Relaxed crystal structures

CrMoF6 (R-3), relaxed in r2SCAN+U:
{"group": "R-3", "cell": {"a": 5.066, "c": 13.89}, "sites": [["Cr", "3a", 0, 0, 0], ["Mo", "3b", 0, 0, 0.5], ["F", "18f", 0.0155, 0.3725, 0.7467]]}

BeCrF6 (R-3), relaxed in r2SCAN+U:
{"group": "R-3", "cell": {"a": 4.715, "c": 12.374}, "sites": [["Cr", "3a", 0, 0, 0], ["Be", "3b", 0, 0, 0.5], ["F", "18f", -0.0079, 0.3848, 0.7523]]}
